Relaxed structures: Pnnm OsAs2(010) on P2/c YTaO4(001)

5 cells of OsAs2(010) on 3 of YTaO4(001), with [100] along [010]; the film is strained by +1.2% and +0.4% in the plane and −0.1% along its normal. The learned potential PET-MAD placed the film on the substrate, for up to three pairs of terminations. DFT then relaxed up to 6 Å on each side of the interface, with the rest of the substrate held and the rest of the film rigid, and the same atoms of each slab alone.

The interface (80 As, 84 O, 40 Os, 21 Ta and 21 Y atoms), relaxed in r2SCAN+rVV10:
246
Lattice="0 5.4317 0 -15.3247 0 0 0 0 56" pbc="T T F"
O -15.123 2.719 6.633
O -10.015 2.719 6.633
O -4.907 2.719 6.633
O -12.018 0.319 6.804
O -6.91 0.319 6.804
O -1.802 0.319 6.804
Ta -10.916 1.507 7.68
Ta -5.808 1.507 7.68
Ta -0.699 1.507 7.68
Y -13.495 4.14 7.722
Y -8.387 4.14 7.722
Y -3.278 4.14 7.722
O -14.704 0.375 8.431
O -9.596 0.375 8.431
O -4.487 0.375 8.431
O -12.231 2.471 8.772
O -7.123 2.471 8.772
O -2.015 2.471 8.772
O -14.879 2.992 9.243
O -9.77 2.992 9.243
O -4.662 2.992 9.243
O -12.284 5.033 9.497
O -7.175 5.033 9.497
O -2.067 5.033 9.497
Y -13.68 1.291 10.323
Y -8.571 1.291 10.323
Y -3.463 1.291 10.323
Ta -11.111 3.819 10.334
Ta -6.002 3.819 10.334
Ta -0.894 3.819 10.334
O -15.076 5.043 11.141
O -9.968 5.043 11.141
O -4.86 5.043 11.141
O -12.457 3.033 11.548
O -7.348 3.033 11.548
O -2.24 3.033 11.548
O -15.19 2.419 11.759
O -10.082 2.419 11.759
O -4.973 2.419 11.759
O -12.599 0.444 12.175
O -7.491 0.444 12.175
O -2.383 0.444 12.175
Ta -11.417 1.658 12.968
Ta -6.309 1.658 12.968
Ta -1.201 1.658 12.968
Y -13.971 4.16 12.968
Y -8.863 4.16 12.968
Y -3.755 4.16 12.968
O -10.236 0.444 13.761
O -5.127 0.444 13.761
O -0.019 0.444 13.761
O -12.748 2.378 14.243
O -7.64 2.378 14.243
O -2.532 2.378 14.243
O -10.387 3.053 14.322
O -5.279 3.053 14.322
O -0.17 3.053 14.322
O -12.9 4.988 14.804
O -7.791 4.988 14.804
O -2.683 4.988 14.804
Y -14.272 1.271 15.597
Y -9.164 1.271 15.597
Y -4.056 1.271 15.597
Ta -11.718 3.774 15.597
Ta -6.61 3.774 15.597
Ta -1.502 3.774 15.597
O -10.536 4.988 16.39
O -5.428 4.988 16.39
O -0.32 4.988 16.39
O -13.049 3.053 16.872
O -7.941 3.053 16.872
O -2.833 3.053 16.872
O -10.687 2.378 16.951
O -5.579 2.378 16.951
O -0.471 2.378 16.951
O -13.2 0.444 17.434
O -8.092 0.444 17.434
O -2.984 0.444 17.434
Ta -12.019 1.658 18.226
Ta -6.91 1.658 18.226
Ta -1.802 1.658 18.226
Y -14.573 4.16 18.226
Y -9.465 4.16 18.226
Y -4.356 4.16 18.226
O -10.837 0.444 19.019
O -5.729 0.444 19.019
O -0.621 0.444 19.019
O -3.154 2.427 19.449
O -13.35 2.37 19.459
O -8.233 2.414 19.463
O -10.981 3.052 19.633
O -5.871 3.082 19.608
O -0.776 3.01 19.696
O -13.492 4.942 20.042
O -8.403 5.016 20.035
O -3.229 5.059 20.026
Ta -7.191 3.839 20.84
Y -14.857 1.169 20.866
Y -9.741 1.277 20.852
Y -4.61 1.362 20.891
Ta -12.311 3.753 20.879
Ta -2.161 3.819 20.883
O -6.07 5.167 21.617
O -11.166 5.061 21.653
O -0.962 4.939 21.837
O -13.592 2.738 21.981
O -8.523 2.942 21.995
O -3.404 3.038 22.051
O -11.212 2.502 22.326
O -6.114 2.645 22.265
O -0.836 2.162 22.534
O -13.683 0.036 22.633
O -8.57 0.263 22.651
O -3.518 0.345 22.658
Ta -12.502 1.325 23.361
Ta -7.425 1.582 23.378
Y -9.932 4.141 23.403
Y -4.964 4.314 23.401
Ta -1.957 0.951 23.536
Y -14.844 3.774 23.56
O -11.087 0.571 24.182
O -5.981 0.808 24.18
O -1.015 5.055 24.503
O -13.618 2.111 24.636
O -8.461 2.339 24.682
O -2.525 1.958 24.892
As -6.83 4.306 26.036
As -12.815 4.465 25.998
As -3.87 4.402 26.087
As -9.798 4.418 26.196
As -0.726 4.171 26.511
Os -14.141 2.643 26.826
Os -2.531 2.612 26.948
Os -8.35 2.622 26.976
Os -5.381 2.608 27.015
Os -11.32 2.677 26.994
As -0.659 0.993 27.584
As -12.866 0.807 27.691
As -6.844 0.77 27.685
As -3.84 0.773 27.722
As -9.862 0.846 27.75
As -14.428 3.485 29.086
As -2.293 3.469 29.149
As -11.388 3.5 29.17
As -8.346 3.468 29.169
As -5.324 3.48 29.171
Os -0.679 5.261 29.907
Os -12.934 5.277 29.956
Os -9.87 5.277 29.984
Os -6.845 5.259 29.97
Os -3.785 5.269 29.977
As -14.485 1.609 30.758
As -11.411 1.598 30.799
As -8.348 1.614 30.805
As -5.304 1.593 30.799
As -2.225 1.597 30.782
As -12.953 4.341 32.221
As -9.888 4.341 32.221
As -6.823 4.341 32.221
As -3.758 4.341 32.221
As -0.693 4.341 32.221
Os -14.485 2.558 33.046
Os -11.42 2.558 33.046
Os -8.355 2.558 33.046
Os -5.29 2.558 33.046
Os -2.225 2.558 33.046
As -12.952 0.776 33.871
As -9.887 0.776 33.871
As -6.823 0.776 33.871
As -3.758 0.776 33.871
As -0.693 0.776 33.871
As -14.485 3.491 35.318
As -11.42 3.491 35.318
As -8.355 3.491 35.318
As -5.29 3.491 35.318
As -2.225 3.491 35.318
Os -12.953 5.274 36.143
Os -9.888 5.274 36.143
Os -6.823 5.274 36.143
Os -3.758 5.274 36.143
Os -0.693 5.274 36.143
As -14.485 1.625 36.968
As -11.42 1.625 36.968
As -8.355 1.625 36.968
As -5.29 1.625 36.968
As -2.225 1.625 36.968
As -12.953 4.341 38.415
As -9.888 4.341 38.415
As -6.823 4.341 38.415
As -3.758 4.341 38.415
As -0.693 4.341 38.415
Os -14.485 2.558 39.24
Os -11.42 2.558 39.24
Os -8.355 2.558 39.24
Os -5.29 2.558 39.24
Os -2.225 2.558 39.24
As -12.952 0.776 40.065
As -9.887 0.776 40.065
As -6.823 0.776 40.065
As -3.758 0.776 40.065
As -0.693 0.776 40.065
As -14.485 3.491 41.512
As -11.42 3.491 41.512
As -8.355 3.491 41.512
As -5.29 3.491 41.512
As -2.225 3.491 41.512
Os -12.953 5.274 42.337
Os -9.888 5.274 42.337
Os -6.823 5.274 42.337
Os -3.758 5.274 42.337
Os -0.693 5.274 42.337
As -14.485 1.625 43.161
As -11.42 1.625 43.161
As -8.355 1.625 43.161
As -5.29 1.625 43.161
As -2.225 1.625 43.161
As -12.953 4.306 44.586
As -9.888 4.306 44.586
As -6.823 4.306 44.586
As -3.758 4.306 44.586
As -0.693 4.306 44.586
Os -14.485 2.567 45.421
Os -11.421 2.567 45.421
Os -8.356 2.567 45.421
Os -5.291 2.567 45.421
Os -2.226 2.567 45.421
As -12.951 0.772 46.219
As -9.886 0.772 46.219
As -6.821 0.772 46.219
As -3.756 0.772 46.219
As -0.691 0.772 46.219
As -14.481 3.533 47.713
As -11.416 3.533 47.713
As -8.351 3.533 47.713
As -5.287 3.533 47.713
As -2.222 3.533 47.713
Os -12.954 5.37 48.392
Os -9.889 5.37 48.392
Os -6.824 5.37 48.392
Os -3.76 5.37 48.392
Os -0.695 5.37 48.392
As -14.485 1.61 49.395
As -11.42 1.61 49.395
As -8.355 1.61 49.395
As -5.29 1.61 49.395
As -2.225 1.61 49.395

The strained slab of Pnnm OsAs2(010) alone (80 As and 40 Os atoms), relaxed in r2SCAN+rVV10:
120
Lattice="0 5.4317 0 -15.3247 0 0 0 0 38.4" pbc="T T F"
As -12.958 4.334 7.476
As -9.893 4.334 7.475
As -6.828 4.334 7.475
As -3.764 4.334 7.476
As -0.699 4.334 7.475
Os -14.491 2.655 8.502
Os -11.426 2.655 8.502
Os -8.361 2.655 8.502
Os -5.296 2.655 8.502
Os -2.231 2.655 8.502
As -12.958 0.803 9.164
As -9.893 0.803 9.164
As -6.828 0.803 9.164
As -3.764 0.803 9.164
As -0.699 0.803 9.164
As -14.491 3.518 10.655
As -11.426 3.518 10.655
As -8.361 3.518 10.655
As -5.296 3.518 10.655
As -2.231 3.518 10.655
Os -12.958 5.301 11.465
Os -9.894 5.301 11.465
Os -6.829 5.301 11.465
Os -3.764 5.301 11.465
Os -0.699 5.301 11.465
As -14.491 1.631 12.293
As -11.426 1.631 12.293
As -8.361 1.631 12.293
As -5.296 1.631 12.293
As -2.231 1.631 12.293
As -12.957 4.368 13.728
As -9.892 4.368 13.728
As -6.827 4.368 13.728
As -3.763 4.368 13.728
As -0.698 4.368 13.728
Os -14.49 2.586 14.553
Os -11.425 2.586 14.553
Os -8.36 2.586 14.553
Os -5.295 2.586 14.553
Os -2.23 2.586 14.553
As -12.957 0.803 15.378
As -9.892 0.803 15.378
As -6.827 0.803 15.378
As -3.762 0.803 15.378
As -0.698 0.803 15.378
As -14.49 3.519 16.825
As -11.425 3.519 16.825
As -8.36 3.519 16.825
As -5.295 3.519 16.825
As -2.23 3.519 16.825
Os -12.957 5.301 17.65
Os -9.892 5.301 17.65
Os -6.827 5.301 17.65
Os -3.763 5.301 17.65
Os -0.698 5.301 17.65
As -14.49 1.652 18.475
As -11.425 1.652 18.475
As -8.36 1.652 18.475
As -5.295 1.652 18.475
As -2.23 1.652 18.475
As -12.957 4.368 19.922
As -9.892 4.368 19.922
As -6.827 4.368 19.922
As -3.763 4.368 19.922
As -0.698 4.368 19.922
Os -14.49 2.586 20.747
Os -11.425 2.586 20.747
Os -8.36 2.586 20.747
Os -5.295 2.586 20.747
Os -2.23 2.586 20.747
As -12.957 0.803 21.572
As -9.892 0.803 21.572
As -6.827 0.803 21.572
As -3.762 0.803 21.572
As -0.698 0.803 21.572
As -14.49 3.519 23.019
As -11.425 3.519 23.019
As -8.36 3.519 23.019
As -5.295 3.519 23.019
As -2.23 3.519 23.019
Os -12.957 5.301 23.844
Os -9.892 5.301 23.844
Os -6.827 5.301 23.844
Os -3.763 5.301 23.844
Os -0.698 5.301 23.844
As -14.49 1.652 24.669
As -11.425 1.652 24.669
As -8.36 1.652 24.669
As -5.295 1.652 24.669
As -2.23 1.652 24.669
As -12.957 4.334 26.093
As -9.893 4.334 26.093
As -6.828 4.334 26.093
As -3.763 4.334 26.093
As -0.698 4.334 26.093
Os -14.49 2.594 26.928
Os -11.425 2.594 26.928
Os -8.36 2.594 26.928
Os -5.295 2.594 26.928
Os -2.231 2.594 26.928
As -12.956 0.799 27.727
As -9.891 0.799 27.727
As -6.826 0.799 27.727
As -3.761 0.799 27.727
As -0.696 0.799 27.727
As -14.486 3.561 29.22
As -11.421 3.561 29.22
As -8.356 3.561 29.22
As -5.291 3.561 29.22
As -2.226 3.561 29.22
Os -12.959 5.397 29.899
Os -9.894 5.397 29.899
Os -6.829 5.397 29.899
Os -3.764 5.397 29.899
Os -0.699 5.397 29.899
As -14.49 1.638 30.902
As -11.425 1.638 30.902
As -8.36 1.638 30.902
As -5.295 1.638 30.902
As -2.23 1.638 30.902
